Relaxed point defects in DyY3S6 (P21/m)

Each is one defect in a periodic cell, named by the atoms that it adds and removes. Nearby atoms may have rearranged, and its site needn't be the most stable one. Unless it was free, the lattice is the bulk crystal's, which may come from another functional.

One Dy vacancy (Dy7S48Y24, charge -2, atomic moments summing to 0.7 μB), relaxed in r2SCAN+rVV10:
79
Lattice="7.2843 -7.7408 0.0004 7.2843 7.7408 0.0004 0.0009 0 15.133" pbc="T T T"
Y 5.36 -0.96 0.648
Y 5.362 2.899 0.645
Y 5.381 -4.826 0.706
Y 12.673 -0.976 0.7
S 8.191 -4.743 0.96
S 8.193 -0.959 1.015
S 8.191 2.89 1.018
S 8.191 6.686 0.967
S 3.709 -2.89 1.582
S 10.995 -2.911 1.581
S 3.784 0.97 1.575
S 11.027 0.966 1.628
Dy 8.274 -2.964 3.104
Dy 8.284 0.968 3.132
Dy 8.276 4.9 3.103
S 6.146 -4.722 3.311
S 13.427 -1.087 3.309
S 6.165 -0.934 3.309
S 6.162 2.87 3.311
S 9.794 -4.791 4.245
S 9.807 -0.964 4.245
S 9.809 2.896 4.246
S 2.511 -1.019 4.253
Y 4.481 0.967 4.365
Y 12.099 0.967 4.415
Y 4.598 -2.865 4.453
Y 4.595 4.802 4.454
S 7.3 -6.777 6.046
S 7.345 -2.882 5.979
S 7.382 0.967 5.961
S 7.345 4.813 5.982
S 11.816 -0.977 6.539
S 4.535 -0.935 6.538
S 4.53 2.875 6.536
S 11.818 2.915 6.543
Y 8.96 -4.851 6.878
Y 1.677 -0.956 6.882
Y 9.001 -0.965 6.905
Y 9.005 2.899 6.905
Y 5.58 -2.893 8.195
Y 5.584 0.967 8.188
Y 12.889 0.966 8.204
Y 5.58 4.831 8.195
S 2.743 -2.891 8.593
S 10.028 -2.918 8.589
S 2.733 0.967 8.601
S 10.043 0.966 8.599
S 7.205 -4.82 9.239
S 7.216 -0.962 9.208
S 7.214 2.901 9.207
S 7.203 6.758 9.243
Y 9.896 -4.847 10.666
Y 2.614 -0.96 10.667
Y 9.918 -0.968 10.654
Y 9.918 2.901 10.656
S 4.751 -2.898 10.866
S 4.755 0.968 10.858
S 12.043 0.97 10.879
S 4.748 4.835 10.867
S 8.393 -2.891 11.831
S 8.406 0.968 11.828
S 8.392 4.827 11.828
S 1.105 0.966 11.888
Dy 6.269 -4.838 12.043
Dy 6.267 -0.96 12.028
Dy 13.553 -0.966 12.042
Dy 6.267 2.899 12.028
S 3.583 -0.956 13.486
S 10.894 -0.948 13.485
S 3.584 2.885 13.485
S 10.891 2.89 13.484
S 6.371 -6.766 14.137
S 6.367 -2.895 14.086
S 6.411 0.966 14.083
S 6.375 4.829 14.083
Y 9.259 -2.891 14.483
Y 9.254 0.969 14.502
Y 9.247 4.826 14.487
Y 1.935 0.967 14.639

One Y vacancy (Dy8S48Y23, charge -2, atomic moments summing to 0.7 μB), relaxed in r2SCAN+rVV10:
79
Lattice="7.2843 -7.7408 0.0004 7.2843 7.7408 0.0004 0.0009 0 15.133" pbc="T T T"
Y 5.362 -4.834 0.659
Y 5.32 -0.96 0.687
Y 12.65 -0.969 0.66
Y 5.322 2.896 0.683
S 8.179 -4.827 1.027
S 8.177 -0.937 1.029
S 8.182 2.869 1.028
S 8.18 6.762 1.023
S 3.661 0.972 1.517
S 3.698 -2.923 1.589
S 10.983 -2.878 1.586
S 11.026 0.969 1.601
Dy 8.239 -2.865 3.106
Dy 1.176 0.968 3.149
Dy 8.241 4.802 3.106
Dy 8.136 0.967 3.194
S 6.176 -4.843 3.316
S 6.163 -1.005 3.317
S 13.461 -0.959 3.316
S 6.166 2.946 3.31
S 2.5 -1.08 4.25
S 9.78 -4.72 4.252
S 9.803 -0.94 4.252
S 9.804 2.875 4.253
Y 11.928 0.968 4.432
Y 4.639 -2.839 4.456
Y 4.642 4.775 4.457
S 7.388 -6.771 5.934
S 7.362 -2.894 5.983
S 7.429 0.966 5.982
S 7.358 4.827 5.981
S 11.836 -0.956 6.549
S 11.835 2.896 6.55
S 4.553 -1.059 6.604
S 4.551 2.988 6.594
Y 9.034 -4.833 6.863
Y 1.743 -0.976 6.855
Y 9.006 -0.959 6.919
Y 9.002 2.892 6.916
Y 5.582 0.971 8.057
Y 5.619 -2.915 8.216
Y 12.9 0.97 8.197
Y 5.607 4.845 8.211
S 10.021 -2.893 8.61
S 2.735 0.961 8.558
S 10.059 0.97 8.613
S 10.012 4.831 8.608
S 7.251 -4.855 9.214
S 7.224 -0.95 9.211
S 7.225 2.891 9.213
S 7.245 6.786 9.212
Y 9.913 -4.84 10.657
Y 2.626 -0.965 10.656
Y 9.909 -0.962 10.671
Y 9.91 2.895 10.671
S 4.759 0.969 10.813
S 4.758 -2.913 10.869
S 12.058 0.967 10.873
S 4.757 4.851 10.872
S 8.385 -2.9 11.832
S 1.109 0.967 11.822
S 8.388 0.968 11.843
S 8.388 4.833 11.834
Dy 6.277 -4.836 12.045
Dy 6.255 -0.959 12.035
Dy 13.562 -0.966 12.045
Dy 6.256 2.897 12.034
S 3.568 -0.983 13.459
S 10.863 -0.964 13.491
S 3.567 2.918 13.456
S 10.865 2.897 13.491
S 6.399 -6.771 14.099
S 6.388 -2.887 14.106
S 6.372 0.969 14.097
S 6.387 4.827 14.102
Y 9.224 -2.894 14.502
Y 1.963 0.97 14.494
Y 9.228 0.969 14.508
Y 9.224 4.829 14.503

One interstitial S atom (Dy8S49Y24, charge -2), relaxed in r2SCAN+rVV10:
81
Lattice="7.2843 -7.7408 0.0004 7.2843 7.7408 0.0004 0.0009 0 15.133" pbc="T T T"
Y 5.313 -4.861 0.658
Y 12.589 -0.967 0.685
Y 5.314 -0.94 0.658
Y 5.309 2.906 0.685
S 8.104 -4.861 0.991
S 0.955 -0.9 0.968
S 8.103 -0.94 0.992
S 8.24 2.84 0.968
S 3.715 -2.9 1.618
S 10.682 -2.903 1.566
S 3.66 0.958 1.593
S 10.943 0.983 1.594
S 6.208 4.842 2.087
Dy 8.311 0.915 3.049
Dy 1.027 1.022 3.046
Dy 8.53 4.84 3.045
Dy 8.294 -2.902 3.064
S 6.177 -4.761 3.332
S 6.176 -1.043 3.331
S 13.486 -0.491 3.38
S 6.199 2.431 3.378
S 9.833 -4.816 4.273
S 9.833 -0.988 4.273
S 2.541 -0.931 4.297
S 9.828 2.87 4.296
Y 4.79 4.84 4.26
Y 4.694 -2.901 4.539
Y 4.615 0.879 4.565
Y 11.901 1.056 4.566
S 7.356 4.839 5.87
S 7.354 -2.902 6.002
S 7.378 -6.724 6.058
S 7.38 0.92 6.052
S 11.846 -0.956 6.548
S 4.563 2.892 6.545
S 4.53 -4.806 6.621
S 4.529 -0.999 6.621
Y 9.022 -4.822 6.928
Y 1.671 -0.966 6.944
Y 9.021 -0.983 6.927
Y 8.956 2.903 6.943
Y 5.602 0.973 8.234
Y 12.886 0.963 8.238
Y 5.562 4.838 8.168
Y 5.61 -2.902 8.265
S 2.735 -2.902 8.613
S 10.029 -2.902 8.608
S 2.754 0.967 8.608
S 10.038 0.97 8.607
S 7.222 -4.841 9.25
S 7.224 -0.962 9.249
S 7.21 2.927 9.208
S 7.208 6.751 9.209
Y 9.899 -4.84 10.685
Y 2.623 -0.97 10.675
Y 9.897 -0.964 10.685
Y 9.907 2.905 10.676
S 4.747 4.84 10.84
S 4.743 -2.901 10.886
S 4.746 0.974 10.882
S 12.028 0.965 10.884
S 8.35 -2.901 11.821
S 1.085 0.954 11.819
S 8.37 0.983 11.82
S 8.388 4.839 11.817
Dy 13.537 -0.98 12.05
Dy 6.253 2.92 12.049
Dy 6.248 -4.844 12.058
Dy 6.249 -0.957 12.058
S 3.567 -0.978 13.476
S 10.831 -0.99 13.47
S 3.547 2.929 13.468
S 10.851 2.917 13.479
S 6.353 4.84 14.029
S 6.342 -2.901 14.109
S 6.362 0.975 14.092
S 13.646 0.964 14.094
Y 9.158 -2.901 14.478
Y 1.941 0.974 14.467
Y 9.223 0.965 14.469
Y 9.177 4.841 14.488

One interstitial Dy atom (Dy9S48Y24, charge +3), loosely relaxed in r2SCAN+rVV10:
81
Lattice="7.2843 -7.7408 0.0004 7.2843 7.7408 0.0004 0.0009 0 15.133" pbc="T T T"
Y 13.217 -0.953 0.334
Y 5.418 -4.754 0.553
Y 5.291 -0.965 0.623
Y 5.417 2.822 0.557
S 8.153 -4.888 1.03
S 8.123 -0.966 1.043
S 8.155 2.949 1.032
S 1.138 -0.967 1.054
S 3.743 -2.899 1.606
S 3.742 0.964 1.608
S 10.902 -3.386 1.713
S 10.922 1.437 1.701
Dy 10.555 -0.971 1.81
S 13.224 -0.975 3.093
Dy 0.973 0.974 3.11
Dy 8.257 4.825 3.108
Dy 8.123 -3.041 3.221
Dy 8.122 1.099 3.221
S 6.133 -4.848 3.293
S 6.137 -0.969 3.303
S 6.131 2.908 3.295
S 2.469 -0.971 4.246
S 9.73 -0.968 4.248
S 9.764 -4.89 4.31
S 9.767 2.947 4.304
Y 4.596 -2.879 4.465
Y 4.595 0.94 4.468
Y 11.951 1.054 4.579
Y 4.666 4.746 4.583
S 7.282 -6.804 5.893
S 7.324 -2.914 5.924
S 7.323 0.974 5.924
S 7.284 4.864 5.893
S 4.514 -0.97 6.519
S 11.768 -0.971 6.513
S 4.511 2.88 6.558
S 11.795 2.921 6.556
Y 8.936 -4.869 6.933
Y 1.677 -0.968 6.902
Y 8.924 -0.97 6.946
Y 8.937 2.929 6.93
Y 5.567 -2.901 8.191
Y 5.567 0.962 8.192
Y 12.845 0.965 8.212
Y 5.562 4.837 8.213
S 2.734 -2.896 8.562
S 10.019 -2.919 8.554
S 2.735 0.957 8.564
S 10.017 0.98 8.553
S 7.216 6.772 9.15
S 7.195 -4.847 9.184
S 7.226 -0.969 9.168
S 7.197 2.909 9.186
Y 9.897 -0.97 10.531
Y 9.948 -4.841 10.626
Y 2.69 -0.97 10.612
Y 9.946 2.903 10.624
S 4.773 -2.899 10.836
S 4.773 0.967 10.838
S 12.023 0.912 10.891
S 4.74 4.891 10.893
S 8.441 -2.878 11.789
S 8.443 0.94 11.79
S 1.178 0.968 11.771
S 8.459 4.835 11.773
Dy 6.415 6.775 11.83
Dy 6.317 -4.821 11.916
Dy 6.318 2.889 11.924
Dy 6.309 -0.965 11.987
S 3.623 -0.97 13.457
S 3.619 2.924 13.467
S 10.904 2.884 13.464
S 6.48 -6.713 13.981
S 6.409 -2.87 14.043
S 10.879 -0.971 14.008
S 6.411 0.939 14.045
S 6.477 4.788 13.991
Y 9.16 -3.01 14.426
Y 2.04 0.974 14.438
Y 9.165 1.076 14.427
Y 9.321 4.829 14.439

S in place of one Y atom (Dy8S49Y23, charge +3), loosely relaxed in r2SCAN+rVV10:
80
Lattice="7.2843 -7.7408 0.0004 7.2843 7.7408 0.0004 0.0009 0 15.133" pbc="T T T"
Y 5.293 -4.808 0.677
Y 5.453 -0.993 0.656
Y 12.581 -1.001 0.677
Y 5.455 2.922 0.658
S 8.086 -4.909 0.966
S 8.1 6.843 0.953
S 8.203 -0.996 1.059
S 8.211 2.923 1.061
S 3.571 0.964 1.247
S 10.974 -2.978 1.611
S 3.691 -2.835 1.618
S 10.984 0.964 1.651
Dy 0.942 0.96 3.042
Dy 8.285 -2.943 3.124
Dy 8.296 0.958 3.142
Dy 8.287 4.862 3.135
S 6.16 -4.825 3.317
S 13.446 -1.001 3.314
S 6.135 -0.897 3.309
S 6.134 2.825 3.308
S 9.841 -4.917 4.206
S 2.559 -0.903 4.213
S 9.811 -0.998 4.265
S 9.817 2.912 4.274
Y 4.649 -2.888 4.476
Y 11.937 0.955 4.487
Y 4.647 4.817 4.485
Y 4.702 0.966 4.679
S 7.322 -6.781 5.925
S 7.338 -2.902 5.923
S 7.339 4.818 5.929
S 7.338 0.954 5.973
S 4.554 -4.819 6.562
S 4.537 -0.986 6.602
S 11.822 -0.98 6.559
S 4.528 2.911 6.595
Y 8.953 -4.842 6.894
Y 1.666 -0.974 6.888
Y 8.991 -0.979 6.925
Y 8.981 2.901 6.926
Y 5.582 -2.903 8.249
Y 12.871 0.964 8.201
Y 5.576 4.836 8.247
Y 5.598 0.967 8.272
S 10.021 -2.916 8.593
S 2.711 0.955 8.577
S 10.023 0.963 8.595
S 10.003 4.835 8.592
S 7.22 -4.839 9.229
S 7.24 -0.976 9.232
S 7.234 2.908 9.234
S 7.216 6.769 9.239
Y 9.85 -4.869 10.603
Y 9.927 -0.991 10.644
Y 2.557 -0.945 10.602
Y 9.925 2.903 10.656
S 4.718 -2.824 10.923
S 4.729 0.966 10.895
S 12.033 0.964 10.853
S 4.721 4.759 10.931
S 8.44 0.96 11.833
S 8.433 -2.926 11.88
S 8.429 4.85 11.886
Dy 6.269 -4.821 12.011
Dy 13.554 -0.988 12.016
Dy 6.367 -0.94 11.968
S 1.076 0.962 11.974
Dy 6.364 2.872 11.97
S 10.831 -1.01 13.521
S 10.842 2.93 13.512
S 3.552 -0.768 13.574
S 3.55 2.691 13.575
S 13.382 0.969 14.015
S 6.302 -2.869 14.072
S 6.423 0.968 14.103
S 6.301 4.802 14.075
S 2.641 0.96 14.428
Y 9.238 0.965 14.52
Y 9.139 -2.97 14.572
Y 9.135 4.898 14.578

S in place of one Y atom (Dy8S49Y23, charge +2, atomic moments summing to 0.7 μB), loosely relaxed in r2SCAN+rVV10:
80
Lattice="7.2843 -7.7408 0.0004 7.2843 7.7408 0.0004 0.0009 0 15.133" pbc="T T T"
Y 5.297 -4.796 0.679
Y 5.457 -0.998 0.659
Y 12.581 -1.018 0.677
Y 5.456 2.922 0.659
S 8.102 -4.89 0.975
S 8.105 6.818 0.971
S 8.209 -0.988 1.062
S 8.21 2.914 1.063
S 3.573 0.961 1.246
S 10.976 -2.983 1.621
S 3.692 -2.832 1.621
S 10.991 0.963 1.645
Dy 0.939 0.96 3.023
Dy 8.288 -2.949 3.116
Dy 8.301 0.96 3.135
Dy 8.288 4.873 3.119
S 6.157 -4.826 3.318
S 13.439 -0.993 3.316
S 6.132 -0.896 3.312
S 6.136 2.823 3.312
S 9.84 -4.919 4.213
S 2.558 -0.898 4.215
S 9.81 -0.995 4.266
S 9.809 2.917 4.268
Y 4.65 -2.893 4.483
Y 11.935 0.962 4.492
Y 4.65 4.818 4.484
Y 4.7 0.963 4.686
S 7.323 -6.78 5.929
S 7.344 -2.898 5.926
S 7.346 4.822 5.928
S 7.339 0.963 5.974
S 4.527 -0.987 6.601
S 11.82 -0.986 6.557
S 4.527 2.915 6.599
S 11.819 2.913 6.557
Y 8.953 -4.843 6.888
Y 1.67 -0.972 6.889
Y 8.992 -0.972 6.926
Y 8.993 2.899 6.929
Y 5.572 -2.913 8.245
Y 12.857 0.964 8.205
Y 5.574 4.836 8.246
Y 5.6 0.964 8.268
S 10.015 -2.913 8.595
S 2.718 0.964 8.573
S 10.031 0.962 8.601
S 10.014 4.839 8.598
S 7.209 -4.844 9.221
S 7.231 -0.982 9.227
S 7.231 2.908 9.229
S 7.205 6.77 9.224
Y 9.839 -4.875 10.595
Y 2.554 -0.939 10.597
Y 9.928 -0.988 10.656
Y 9.931 2.911 10.659
S 4.719 -2.825 10.929
S 4.733 0.963 10.893
S 12.039 0.964 10.877
S 4.719 4.755 10.929
S 8.438 0.963 11.832
S 8.422 -2.934 11.87
S 8.421 4.86 11.872
Dy 6.27 -4.818 12.016
Dy 13.556 -0.992 12.015
Dy 6.367 -0.944 11.968
S 1.083 0.966 11.958
Dy 6.366 2.874 11.967
S 10.833 -1.024 13.521
S 10.834 2.949 13.523
S 3.55 -0.77 13.577
S 3.549 2.693 13.577
S 13.403 0.965 14.043
S 6.311 -2.861 14.074
S 6.424 0.963 14.103
S 6.309 4.787 14.075
S 2.637 0.961 14.423
Y 9.247 0.962 14.508
Y 9.13 -2.959 14.565
Y 9.128 4.885 14.565

Dy in place of one S atom (Dy9S47Y24, charge +2, atomic moments summing to 0.7 μB), loosely relaxed in r2SCAN+rVV10:
80
Lattice="7.2843 -7.7408 0.0004 7.2843 7.7408 0.0004 0.0009 0 15.133" pbc="T T T"
Y 5.319 -4.827 0.643
Y 12.603 -0.978 0.642
Y 5.316 -0.989 0.675
Y 5.315 2.925 0.673
S 8.115 -0.887 1.027
S 8.115 2.82 1.027
S 8.115 -4.787 1.104
S 8.115 6.723 1.103
S 3.675 -2.921 1.643
S 10.96 -2.887 1.642
S 3.681 0.967 1.642
S 10.991 0.967 1.598
Dy 8.238 0.965 3.105
Dy 8.236 -2.889 3.158
Dy 0.934 0.965 3.199
Dy 8.234 4.822 3.16
S 6.133 -4.852 3.331
S 6.142 -0.981 3.318
S 13.417 -0.958 3.331
S 6.141 2.914 3.316
S 2.508 -0.974 4.25
S 9.791 -0.95 4.246
S 9.791 2.887 4.245
S 9.789 -4.829 4.252
Y 4.603 0.969 4.431
Y 4.611 -2.915 4.455
Y 11.879 0.97 4.451
Y 4.61 4.853 4.456
S 7.378 -2.903 5.95
S 7.335 0.966 5.923
S 7.378 4.837 5.947
S 7.413 -6.773 5.986
S 4.539 -0.976 6.522
S 11.847 -0.951 6.522
S 4.54 2.913 6.52
S 11.846 2.887 6.523
Y 9.024 -4.827 6.891
Y 1.739 -0.982 6.887
Y 9.012 -0.939 6.89
Y 9.009 2.873 6.889
Y 5.652 0.97 8.107
Y 5.601 -2.906 8.181
Y 12.893 0.97 8.184
Y 5.6 4.844 8.18
S 10.049 -2.818 8.529
S 10.051 4.754 8.525
S 10.07 0.969 8.598
S 2.951 0.97 8.744
S 7.271 -4.834 9.205
S 7.207 -0.944 9.17
S 7.202 2.882 9.169
S 7.27 6.769 9.203
Y 2.534 -1.171 10.446
Y 9.823 -4.636 10.454
Y 10.064 -0.917 10.685
Y 10.065 2.853 10.687
S 4.773 -2.89 10.864
S 12.146 0.967 10.87
S 4.774 4.827 10.863
S 8.463 -2.877 11.842
Dy 6.542 -1.104 11.835
S 8.453 0.969 11.799
Dy 6.54 3.041 11.836
S 8.463 4.815 11.842
S 1.372 0.966 11.866
Dy 6.333 -4.819 12.025
Dy 13.617 -0.985 12.024
Dy 4.117 0.961 12.469
S 10.862 -0.989 13.506
S 10.86 2.924 13.507
S 3.434 -1.084 13.691
S 3.436 3.019 13.682
S 6.277 0.966 13.948
S 6.365 -2.875 14.063
S 13.646 0.968 14.056
S 6.365 4.81 14.064
Y 9.298 0.965 14.475
Y 9.126 -2.818 14.587
Y 9.122 4.75 14.589
Y 1.712 0.967 14.725

Y in place of one S atom (Dy8S47Y25, charge +2, atomic moments summing to 0.6 μB), loosely relaxed in r2SCAN+rVV10:
80
Lattice="7.2843 -7.7408 0.0004 7.2843 7.7408 0.0004 0.0009 0 15.133" pbc="T T T"
Y 5.318 -4.828 0.641
Y 12.602 -0.977 0.64
Y 5.314 -0.988 0.671
Y 5.313 2.924 0.67
S 8.113 -0.887 1.024
S 8.113 2.82 1.025
S 8.114 -4.787 1.102
S 8.114 6.723 1.101
S 3.675 -2.921 1.641
S 10.959 -2.886 1.64
S 3.679 0.967 1.64
S 10.988 0.967 1.595
Dy 8.236 0.965 3.102
Dy 8.235 -2.889 3.156
Dy 0.932 0.965 3.198
Dy 8.233 4.822 3.158
S 6.131 -4.852 3.329
S 6.14 -0.981 3.315
S 13.415 -0.958 3.329
S 6.139 2.915 3.313
S 9.788 -4.829 4.249
S 2.506 -0.974 4.247
S 9.79 -0.95 4.243
S 9.79 2.887 4.242
Y 4.601 0.969 4.426
Y 11.877 0.97 4.448
Y 4.609 -2.915 4.452
Y 4.608 4.853 4.453
S 7.378 -2.904 5.948
S 7.335 0.967 5.919
S 7.377 4.838 5.945
S 7.413 -6.774 5.984
S 4.539 -0.977 6.519
S 11.846 -0.951 6.519
S 4.539 2.913 6.517
S 11.845 2.887 6.52
Y 9.024 -4.828 6.889
Y 1.74 -0.982 6.886
Y 9.011 -0.939 6.886
Y 9.009 2.873 6.885
Y 5.654 0.969 8.101
Y 5.6 -2.906 8.178
Y 12.894 0.97 8.181
Y 5.6 4.844 8.178
S 10.049 -2.817 8.526
S 10.051 4.753 8.522
S 10.07 0.969 8.595
S 2.955 0.97 8.745
S 7.272 -4.834 9.201
S 7.206 -0.944 9.168
S 7.201 2.881 9.167
S 7.271 6.769 9.2
Y 2.537 -1.173 10.442
Y 9.824 -4.634 10.45
Y 10.065 -0.916 10.68
Y 10.066 2.853 10.683
S 4.773 -2.892 10.86
S 12.147 0.967 10.867
S 4.774 4.829 10.86
S 8.462 -2.878 11.839
Dy 6.542 -1.105 11.832
S 8.453 0.969 11.794
Dy 6.54 3.042 11.833
S 8.463 4.816 11.839
S 1.371 0.966 11.86
Dy 6.332 -4.819 12.022
Dy 13.616 -0.986 12.021
Y 4.111 0.961 12.452
S 10.86 -0.989 13.503
S 10.859 2.924 13.504
S 3.431 -1.084 13.692
S 3.432 3.018 13.684
S 6.278 0.966 13.94
S 6.364 -2.875 14.06
S 13.645 0.968 14.053
S 6.364 4.81 14.061
Y 9.295 0.965 14.471
Y 9.125 -2.818 14.585
Y 9.122 4.75 14.586
Y 1.709 0.967 14.724
